Relaxed surfaces of FMg2N2B (P-6m2)

Miller indices refer to the conventional cell with roughly a = 3.5 Å, c = 7.8 Å. A slab's termination, or an adsorbate's site, needn't be the most stable one. Unless it was free, the lattice is the bulk crystal's, which may come from another functional.

A (21-33) slab (20 B, 20 F, 40 Mg and 40 N atoms), relaxed in r2SCAN+rVV10 with the first 42 atoms held:
120
Lattice="9.0027 0 0 1.2861 16.8801 0 0 0 24.6236" pbc="T T F"
Mg 7.074 0.489 10.685
Mg 7.717 8.929 10.685
B 2.572 6.792 10.798
B 3.215 15.232 10.798
F 1.286 2.646 10.968
F 1.929 11.086 10.968
N 5.144 0.021 11.291
Mg 4.501 4.802 11.251
N 2.572 5.565 11.327
N 5.787 8.461 11.291
Mg 5.144 13.242 11.251
N 3.215 14.005 11.327
Mg 1.286 0.93 11.708
Mg 1.929 9.37 11.708
B 5.787 7.233 11.82
B 6.431 15.673 11.82
F 4.501 3.087 11.991
F 5.144 11.527 11.991
N 8.36 0.462 12.314
Mg 7.717 5.243 12.274
N 5.787 6.005 12.35
N 9.003 8.902 12.314
Mg 8.36 13.683 12.274
N 6.431 14.446 12.35
Mg 4.501 1.371 12.73
Mg 5.144 9.811 12.73
B 9.003 7.674 12.843
B 9.646 16.114 12.843
F 7.717 3.528 13.014
F 8.36 11.968 13.014
N 2.572 0.903 13.337
Mg 1.929 5.684 13.297
N 3.215 9.343 13.337
Mg 2.572 14.124 13.297
N 9.003 6.446 13.372
N 9.646 14.886 13.372
Mg 7.717 1.812 13.753
Mg 8.36 10.252 13.753
B 3.215 8.115 13.866
B 3.858 16.555 13.866
F 1.929 3.969 14.036
F 2.572 12.409 14.036
N 9.259 6.125 7.173
F 8.325 0.275 7.362
N 10.098 14.444 7.45
B 1.041 5.143 7.618
Mg 7.507 6.931 7.687
F 1.345 9.196 7.701
Mg 8.369 15.688 7.706
B 1.697 13.349 7.814
N 5.536 6.962 8.225
N 6.341 15.418 8.224
N 1.859 4.312 8.282
Mg 3.575 3.422 8.419
Mg 4.245 11.888 8.411
N 2.298 12.254 8.412
Mg 1.241 7.467 8.465
B 6.008 14.225 8.648
Mg 1.791 16.158 8.557
F 3.895 1.603 8.667
B 5.273 5.752 8.682
F 4.496 10.074 8.8
Mg 1.368 10.567 8.918
N 5.098 4.515 9.228
N 5.731 12.972 9.175
Mg 6.972 3.822 9.48
N 8.409 7.55 9.459
Mg 4.6 8.291 9.524
F 8.392 10.518 9.526
Mg 7.58 12.275 9.457
Mg 5.302 16.766 9.523
F 7.153 2.028 9.63
N 9.082 15.873 9.659
B 8.345 6.313 9.93
B 8.984 14.621 9.992
N 2.577 7.983 10.148
N 3.258 16.392 10.118
Mg 1.249 4.349 10.221
N 8.294 5.039 10.335
Mg 1.897 12.914 10.359
N 8.936 13.326 10.371
Mg 5.133 6.165 14.276
N 6.468 9.787 14.344
N 3.8 15.314 14.329
N 5.662 1.817 14.439
N 3.229 6.878 14.355
Mg 5.731 14.665 14.384
Mg 1.918 2.15 14.694
B 5.637 0.503 14.815
B 6.462 8.562 14.891
Mg 2.733 10.605 14.858
N 6.955 16.088 14.943
F 5.684 12.846 14.958
N 6.476 7.308 15.341
N 9.721 10.635 15.33
Mg 8.748 15.366 15.333
N 9.02 2.171 15.38
Mg 8.457 6.66 15.422
Mg 5.664 11.147 15.662
Mg 0.985 12.568 15.747
Mg 4.704 2.981 15.807
B 9.654 9.382 15.843
F 8.422 13.532 15.8
B 8.905 0.908 15.871
F 5.116 4.958 15.884
N 9.619 8.108 16.144
N 10.074 16.516 16.17
F 8.342 4.986 16.296
Mg 2.896 15.652 16.315
N 2.85 2.681 16.444
Mg 0.918 3.774 16.409
Mg 2.377 7.175 16.411
N 4.029 10.367 16.369
F 2.237 13.777 16.406
F 1.862 5.407 16.672
B 2.857 1.358 16.874
Mg 5.411 6.719 16.936
B 4.033 9.156 16.939
N 2.847 0.08 17.105
N 3.971 7.903 17.408
